Relaxed surfaces of Ga2Y4SiSb (Cmcm)

Miller indices refer to the conventional cell with roughly a = 4.3 Å, b = 44.9 Å, c = 4.0 Å. A slab's termination, or an adsorbate's site, needn't be the most stable one. Unless it was free, the lattice is the bulk crystal's, which may come from another functional.

A (131) slab (16 Ga, 8 Sb, 8 Si and 32 Y atoms, net moment 3.5 μB), relaxed in r2SCAN:
64
Lattice="5.9807 0 0 1.1798 22.8108 0 0 0 26.0264" pbc="T T F"
Si 4.258 5.062 7.884
Y 1.19 5.571 7.923
Sb 1.238 8.527 8.001
Ga 6.934 22.338 8.23
Y 2.724 0.153 8.351
Y 4.222 8.234 8.356
Sb 4.219 11.405 8.512
Ga 2.586 16.708 8.589
Y 5.652 2.52 8.744
Y 5.542 17.377 8.716
Ga 2.71 3.214 8.82
Y 1.227 11.497 8.926
Y 2.429 19.73 9.114
Ga 5.458 20.421 9.136
Y 4.111 14.227 9.528
Si 1.131 14.869 9.594
Si 1.349 4.492 10.672
Y 4.315 5.072 10.798
Ga 4.107 21.686 10.999
Y 1.33 7.716 11.158
Y 7.088 22.393 11.216
Sb 4.329 7.991 11.326
Ga 5.738 16.092 11.4
Y 2.907 1.917 11.609
Y 2.717 16.815 11.574
Y 4.329 11.034 11.737
Ga 5.893 2.636 11.753
Sb 1.345 10.729 11.804
Y 5.667 19.139 11.976
Ga 2.683 19.832 12.112
Y 1.328 13.65 12.352
Si 4.31 14.198 12.477
Si 4.532 3.931 13.55
Y 1.534 4.48 13.675
Ga 1.358 21.108 13.915
Y 4.355 21.801 14.051
Sb 1.517 7.401 14.223
Y 4.513 7.096 14.289
Ga 2.949 15.494 14.273
Y 5.936 16.213 14.417
Y 0.145 1.315 14.452
Ga 3.104 2.038 14.626
Sb 4.513 10.139 14.7
Y 2.934 18.547 14.81
Y 1.532 10.414 14.869
Ga 5.916 19.255 15.027
Y 4.527 13.058 15.229
Si 1.513 13.638 15.355
Si 1.73 3.261 16.432
Y 4.731 3.903 16.498
Ga 4.565 20.52 16.89
Y 1.612 21.211 16.913
Y 1.634 6.632 17.1
Ga 6.133 14.915 17.206
Y 3.301 0.753 17.31
Y 3.191 15.61 17.282
Ga 0.276 1.421 17.438
Sb 4.623 6.725 17.514
Y 4.621 9.896 17.671
Y 6.118 17.977 17.675
Ga 3.088 18.603 17.796
Sb 1.623 9.603 18.025
Y 1.672 12.559 18.104
Si 4.585 13.068 18.142

A (010) slab (4 Ga, 2 Sb, 2 Si and 8 Y atoms, net moment 1.2 μB), relaxed in r2SCAN:
16
Lattice="4.0776 0 0 0 4.3751 0 0 0 34.8252" pbc="T T F"
Sb 3.058 0 7.548
Y 1.019 2.188 8.101
Y 3.058 0 10.617
Si 1.019 2.188 11.205
Ga 3.058 2.188 12.83
Y 1.019 0 13.527
Y 3.058 2.188 15.914
Ga 1.019 0 16.605
Ga 3.058 0 18.22
Y 1.019 2.188 18.911
Y 3.058 0 21.298
Ga 1.019 2.188 21.995
Si 3.058 2.188 23.62
Y 1.019 0 24.208
Y 3.058 2.188 26.725
Sb 1.019 0 27.277

A (151) slab (16 Ga, 8 Sb, 8 Si and 32 Y atoms, net moment 3.5 μB), relaxed in r2SCAN:
64
Lattice="5.9807 0 0 -2.0208 23.5781 0 0 0 25.7203" pbc="T T F"
Sb 1.426 9.631 7.185
Y 4.407 10.036 7.726
Ga -0.181 14.809 7.983
Y 2.779 15.449 8.196
Ga 4.155 20.383 8.354
Y 1.358 12.259 8.618
Y 1.121 20.985 8.552
Si 4.668 2.288 8.757
Y 1.597 2.767 8.835
Si 4.352 12.865 8.783
Y -0.35 17.704 8.895
Ga 2.678 18.379 9.017
Sb 1.636 5.644 9.297
Y -1.936 23.253 9.28
Ga 3.129 0.35 9.459
Y 4.618 5.252 9.623
Y 1.573 8.603 10.19
Sb 4.572 8.368 10.25
Ga 2.977 13.819 10.713
Y -0.053 14.504 10.958
Ga 1.323 19.388 11.023
Y 4.536 11.225 11.324
Y -1.68 20.052 11.332
Si 1.754 1.392 11.447
Si 1.546 11.807 11.515
Y 4.723 1.946 11.66
Y 2.891 16.745 11.662
Ga -0.095 17.409 11.883
Y 1.294 22.298 12.03
Ga -1.696 22.994 12.273
Y 1.731 4.519 12.374
Sb 4.734 4.765 12.595
Sb 1.749 7.492 13.126
Y 4.752 7.737 13.346
Ga 0.177 12.84 13.447
Y 3.168 13.536 13.69
Ga -1.424 18.425 13.837
Y 1.76 10.311 14.061
Y 1.571 19.089 14.059
Si 4.937 0.45 14.205
Si 4.729 10.864 14.273
Y 1.946 1.032 14.396
Y 0.161 15.782 14.388
Ga 3.139 16.446 14.697
Y -1.466 21.331 14.762
Ga 1.485 22.015 15.007
Y 4.91 3.654 15.53
Sb 1.91 3.888 15.47
Y 1.865 7.005 16.097
Ga 3.354 11.907 16.261
Sb 4.847 6.612 16.423
Y 0.417 12.581 16.44
Ga 1.784 17.456 16.703
Y -1.168 18.13 16.825
Y 4.886 9.489 16.886
Si 0.11 22.97 16.937
Si 1.815 9.969 16.963
Y 3.104 23.575 17.103
Y 3.341 14.849 17.168
Ga 0.307 15.452 17.366
Y 1.683 20.386 17.525
Ga -1.337 21.025 17.738
Y 2.076 2.221 17.994
Sb 5.057 2.626 18.535

A (111) slab (16 Ga, 8 Sb, 8 Si and 32 Y atoms, net moment 4.3 μB), relaxed in r2SCAN:
64
Lattice="5.9807 0 0 -1.6003 22.4173 0 0 0 26.3276" pbc="T T F"
Ga -0.585 17.691 7.824
Y 2.366 18.378 7.826
Y -0.684 20.714 7.986
Ga 2.349 21.367 8.075
Sb 4.019 9.534 8.252
Sb 1.025 12.449 8.412
Y 3.964 6.586 8.533
Si 1.05 6.074 8.569
Y 1.021 9.285 8.639
Y 4.013 12.597 8.81
Y 0.925 15.371 9.072
Si 3.93 16.007 9.065
Ga 2.467 0.573 9.438
Y 5.43 1.215 9.611
Ga 5.483 4.357 9.728
Y 2.45 3.666 9.771
Ga 2.533 17.451 10.678
Y -0.491 18.2 10.764
Y 2.474 20.544 10.933
Ga -0.496 21.299 10.892
Si 4.125 5.872 11.395
Y 1.106 6.468 11.452
Y 4.107 9.131 11.482
Sb 1.126 9.428 11.616
Y 1.129 12.494 11.663
Sb 4.125 12.2 11.761
Y 4.117 15.164 11.956
Si 1.117 15.728 12.005
Ga 5.684 0.37 12.471
Y 2.692 1.073 12.529
Y 5.692 3.443 12.672
Ga 2.698 4.172 12.722
Ga -0.257 17.253 13.606
Y 2.73 17.982 13.656
Y -0.251 20.352 13.798
Ga 2.738 21.055 13.856
Si 1.324 5.697 14.323
Y 4.305 6.261 14.372
Sb 4.297 9.225 14.566
Y 1.312 8.931 14.665
Sb 1.315 11.997 14.711
Y 4.315 12.294 14.845
Y 1.335 14.957 14.876
Si 4.297 15.553 14.933
Ga 2.937 0.126 15.435
Y -0.033 0.881 15.394
Y 2.932 3.225 15.563
Ga -0.092 3.974 15.65
Ga 2.939 17.068 16.599
Y -0.008 17.759 16.556
Y 2.992 20.21 16.717
Ga -0.025 20.852 16.89
Si 4.492 5.418 17.263
Y 1.516 6.055 17.256
Y 4.409 8.828 17.517
Y 1.42 12.14 17.689
Y 4.458 14.839 17.795
Si 1.391 15.351 17.759
Sb 1.417 8.976 17.916
Sb 4.403 11.891 18.075
Ga 0.092 0.058 18.252
Y 3.126 0.711 18.341
Y 0.075 3.047 18.502
Ga 3.027 3.734 18.504

A (171) slab (16 Ga, 8 Sb, 8 Si and 32 Y atoms, net moment 3.6 μB), relaxed in r2SCAN with the first 28 atoms held:
64
Lattice="5.9807 0 0 0.7594 24.6843 0 0 0 27.6128" pbc="T T F"
Y 1.746 8.13 11.614
Y 4.947 1.344 11.738
Sb 1.956 1.592 11.854
Si 4.737 8.649 11.856
Ga 4.526 16.268 12.12
Y 1.536 16.895 12.413
Y 6.127 13.548 12.497
Ga 3.136 14.175 12.789
Sb 4.947 4.167 13.056
Si 2.926 21.795 13.054
Y 1.956 4.415 13.172
Y 5.916 22.313 13.296
Y 4.526 19.052 13.42
Ga 1.536 19.694 13.719
Ga 3.347 9.488 13.894
Y 0.356 10.13 14.193
Y 4.947 6.869 14.317
Y 2.167 0.082 14.441
Sb 5.157 0.33 14.557
Si 1.956 7.387 14.559
Ga 1.746 15.007 14.823
Y 4.737 15.634 15.116
Y 3.347 12.287 15.2
Ga 6.337 12.914 15.492
Sb 2.167 2.906 15.759
Si 6.127 20.533 15.757
Y 5.157 3.154 15.875
Y 3.136 21.052 15.999
Sb 4.605 6.898 7.408
Y 1.606 7.248 7.95
Ga 2.998 12.026 8.66
Y 5.963 12.636 8.928
Y 4.546 9.434 8.994
Si 1.555 10.014 9.237
Ga 1.36 17.56 9.536
Y 2.848 14.804 9.842
Y 4.311 18.124 9.832
Ga 5.874 15.477 10.019
Sb 1.753 5.383 10.243
Y 4.74 5.962 10.433
Si 5.815 23.063 10.509
Y 1.256 20.351 10.739
Y 2.746 23.538 10.71
Ga 4.287 21.009 10.972
Ga 6.167 10.753 11.26
Y 3.143 11.397 11.596
Y 1.74 17.785 16.017
Ga 4.696 18.429 16.353
Ga 0.596 8.173 16.641
Y 2.137 5.644 16.903
Y 3.626 8.831 16.874
Si 5.048 6.119 17.104
Y 6.123 23.22 17.18
Sb 3.129 23.799 17.37
Ga 4.989 13.705 17.594
Y 0.572 11.058 17.781
Y 2.035 14.378 17.771
Ga 3.522 11.622 18.077
Si 3.328 19.168 18.376
Y 6.317 19.748 18.619
Y 4.9 16.546 18.685
Ga 1.885 17.156 18.953
Y 3.276 21.934 19.663
Sb 6.258 22.284 20.205

A (001) slab (12 Ga, 6 Sb, 6 Si and 24 Y atoms, net moment 1.3 μB), relaxed in r2SCAN:
48
Lattice="4.3751 0 0 2.1876 22.3677 0 0 0 25.4941" pbc="T T F"
Sb 4.375 9.714 7.176
Y 4.375 6.691 7.616
Ga 2.188 4.51 7.726
Y 4.375 12.727 7.693
Y 2.188 18.218 7.733
Y 2.188 1.407 7.833
Si 4.375 16.215 7.762
Ga 2.188 21.383 7.867
Y 2.188 9.437 9.386
Si 2.188 6.218 9.622
Sb 2.188 12.52 9.625
Ga 4.375 0.808 9.734
Y 2.188 15.489 9.745
Y 4.375 3.835 9.773
Ga 4.375 17.664 9.804
Y 4.375 20.757 9.833
Sb 4.375 9.776 11.58
Ga 2.188 4.666 11.715
Y 4.375 6.822 11.661
Ga 2.188 21.54 11.745
Y 2.188 1.507 11.76
Y 4.375 12.841 11.828
Si 4.375 16.047 11.789
Y 2.188 18.426 11.778
Ga 4.375 0.828 13.749
Y 4.375 3.942 13.716
Si 2.188 6.32 13.705
Y 2.188 9.527 13.666
Y 4.375 20.86 13.734
Y 2.188 15.545 13.833
Ga 4.375 17.701 13.779
Sb 2.188 12.591 13.914
Y 2.188 1.611 15.661
Ga 2.188 4.703 15.691
Y 4.375 6.878 15.75
Y 2.188 18.533 15.721
Ga 2.188 21.559 15.76
Sb 4.375 9.848 15.869
Si 4.375 16.15 15.872
Y 4.375 12.93 16.108
Ga 4.375 0.985 17.627
Si 2.188 6.152 17.732
Y 4.375 20.961 17.661
Y 4.375 4.149 17.762
Y 2.188 9.64 17.801
Ga 4.375 17.857 17.768
Y 2.188 15.677 17.878
Sb 2.188 12.654 18.318
